Relaxed structures from a DFT study of a single Cu adatom on W(110) with Ti in a quarter of its top layer

They can include metastable forms and reference structures, such as a clean host or a free molecule. Learned potentials proposed many of the starting structures, and made any amorphous part.

A clean slab (Ti4W60), relaxed in r2SCAN+rVV10 with the first 32 atoms held:
64
Lattice="10.9521 0 0 -3.6507 10.3257 0 0 0 22.2" pbc="T T F"
W 0 0 2
W 2.738 0 2
W 5.476 0 2
W 8.214 0 2
W -0.913 2.581 2
W 1.825 2.581 2
W 4.563 2.581 2
W 7.301 2.581 2
W -1.825 5.163 2
W 0.913 5.163 2
W 3.651 5.163 2
W 6.389 5.163 2
W -2.738 7.744 2
W 0 7.744 2
W 2.738 7.744 2
W 5.476 7.744 2
W 0.913 1.291 4.236
W 3.651 1.291 4.236
W 6.389 1.291 4.236
W 9.127 1.291 4.236
W 0 3.872 4.236
W 2.738 3.872 4.236
W 5.476 3.872 4.236
W 8.214 3.872 4.236
W -0.913 6.454 4.236
W 1.825 6.454 4.236
W 4.563 6.454 4.236
W 7.301 6.454 4.236
W -1.825 9.035 4.236
W 0.913 9.035 4.236
W 3.651 9.035 4.236
W 6.389 9.035 4.236
W 2.719 0.013 6.484
W 8.195 0.013 6.484
W -0.894 2.568 6.484
W 1.829 2.586 6.458
W 4.582 2.568 6.484
W 7.305 2.586 6.458
W 0.894 5.176 6.484
W 3.648 5.158 6.458
W 6.37 5.176 6.484
W 9.124 5.158 6.458
W -2.719 7.731 6.484
W 0.003 7.749 6.458
W 2.757 7.731 6.484
W 5.479 7.749 6.458
W 1.822 10.321 6.458
W 7.298 10.321 6.458
W 3.651 1.291 8.61
W 9.127 1.291 8.61
W 0 3.872 8.61
W 2.738 3.872 8.613
W 5.476 3.872 8.61
W 8.214 3.872 8.613
W 1.825 6.454 8.61
W 7.301 6.454 8.61
W -1.825 9.035 8.61
W 0.913 9.035 8.613
W 3.651 9.035 8.61
W 6.389 9.035 8.613
Ti 0.913 1.291 8.734
Ti 6.389 1.291 8.734
Ti -0.913 6.454 8.734
Ti 4.563 6.454 8.734

A clean slab (Ti4W60), relaxed in PBEsol with the first 32 atoms held:
64
Lattice="10.9275 0 0 -3.6425 10.3025 0 0 0 22.1501" pbc="T T F"
W 0 0 1.995
W 2.732 0 1.995
W 5.464 0 1.995
W 8.196 0 1.995
W -0.911 2.576 1.995
W 1.821 2.576 1.995
W 4.553 2.576 1.995
W 7.285 2.576 1.995
W -1.821 5.151 1.995
W 0.911 5.151 1.995
W 3.642 5.151 1.995
W 6.374 5.151 1.995
W -2.732 7.727 1.995
W 0 7.727 1.995
W 2.732 7.727 1.995
W 5.464 7.727 1.995
W 0.911 1.288 4.226
W 3.643 1.288 4.226
W 6.374 1.288 4.226
W 9.106 1.288 4.226
W 0 3.863 4.226
W 2.732 3.863 4.226
W 5.464 3.863 4.226
W 8.196 3.863 4.226
W -0.911 6.439 4.226
W 1.821 6.439 4.226
W 4.553 6.439 4.226
W 7.285 6.439 4.226
W -1.821 9.015 4.226
W 0.911 9.015 4.226
W 3.643 9.015 4.226
W 6.374 9.015 4.226
W 1.823 2.579 6.443
W 7.287 2.579 6.443
W 3.64 5.148 6.443
W 9.104 5.148 6.443
W 0.002 7.73 6.443
W 5.466 7.73 6.443
W 1.819 10.299 6.443
W 7.283 10.299 6.443
W 2.714 0.013 6.465
W 8.178 0.013 6.465
W -0.893 2.563 6.465
W 4.571 2.563 6.465
W 0.893 5.164 6.465
W 6.356 5.164 6.465
W -2.714 7.714 6.465
W 2.75 7.714 6.465
W 3.643 1.288 8.581
W 9.106 1.288 8.581
W 0 3.863 8.581
W 2.732 3.863 8.587
W 5.464 3.863 8.581
W 8.196 3.863 8.587
W 1.821 6.439 8.581
W 7.285 6.439 8.581
W -1.821 9.015 8.581
W 0.911 9.015 8.587
W 3.643 9.015 8.581
W 6.374 9.015 8.587
Ti 0.911 1.288 8.696
Ti 6.374 1.288 8.696
Ti -0.911 6.439 8.696
Ti 4.553 6.439 8.696

A clean slab (Ti4W60), relaxed in RPBE with the first 32 atoms held:
64
Lattice="11.0765 0 0 -3.6922 10.443 0 0 0 22.4522" pbc="T T F"
W 0 0 2.023
W 2.769 0 2.023
W 5.538 0 2.023
W 8.307 0 2.023
W -0.923 2.611 2.023
W 1.846 2.611 2.023
W 4.615 2.611 2.023
W 7.384 2.611 2.023
W -1.846 5.222 2.023
W 0.923 5.222 2.023
W 3.692 5.222 2.023
W 6.461 5.222 2.023
W -2.769 7.832 2.023
W 0 7.832 2.023
W 2.769 7.832 2.023
W 5.538 7.832 2.023
W 0.923 1.305 4.284
W 3.692 1.305 4.284
W 6.461 1.305 4.284
W 9.23 1.305 4.284
W 0 3.916 4.284
W 2.769 3.916 4.284
W 5.538 3.916 4.284
W 8.307 3.916 4.284
W -0.923 6.527 4.284
W 1.846 6.527 4.284
W 4.615 6.527 4.284
W 7.384 6.527 4.284
W -1.846 9.138 4.284
W 0.923 9.138 4.284
W 3.692 9.138 4.284
W 6.461 9.138 4.284
W 1.849 2.615 6.531
W 7.388 2.615 6.531
W 3.689 5.217 6.531
W 9.227 5.217 6.531
W 0.003 7.837 6.531
W 5.541 7.837 6.531
W 1.843 10.438 6.531
W 7.381 10.438 6.531
W 2.749 0.015 6.558
W 8.287 0.015 6.558
W -0.902 2.596 6.558
W 4.636 2.596 6.558
W 0.902 5.236 6.558
W 6.441 5.236 6.558
W -2.749 7.818 6.558
W 2.79 7.818 6.558
W 3.692 1.305 8.7
W 9.23 1.305 8.7
W 0 3.916 8.7
W 2.769 3.916 8.704
W 5.538 3.916 8.7
W 8.307 3.916 8.704
W 1.846 6.527 8.7
W 7.384 6.527 8.7
W -1.846 9.138 8.7
W 0.923 9.138 8.704
W 3.692 9.138 8.7
W 6.461 9.138 8.704
Ti 0.923 1.305 8.829
Ti 6.461 1.305 8.829
Ti -0.923 6.527 8.829
Ti 4.615 6.527 8.829
